Relaxed surfaces of Hf2Se (P63/mmc)

Miller indices refer to the conventional cell with roughly a = 3.4 Å, c = 12.2 Å. A slab's termination, or an adsorbate's site, needn't be the most stable one. Unless it was free, the lattice is the bulk crystal's, which may come from another functional.

A (0001) slab with Se beyond the crystal's formula (Hf4Se3), relaxed in r2SCAN:
7
Lattice="3.4437 0 0 -1.7218 2.9823 0 0 0 27.1973" pbc="T T F"
Se 0 0 7.611
Hf 1.722 0.994 9.289
Hf 0 1.988 11.725
Se 0 0 13.599
Hf 0 1.988 15.472
Hf 1.722 0.994 17.908
Se 0 0 19.586
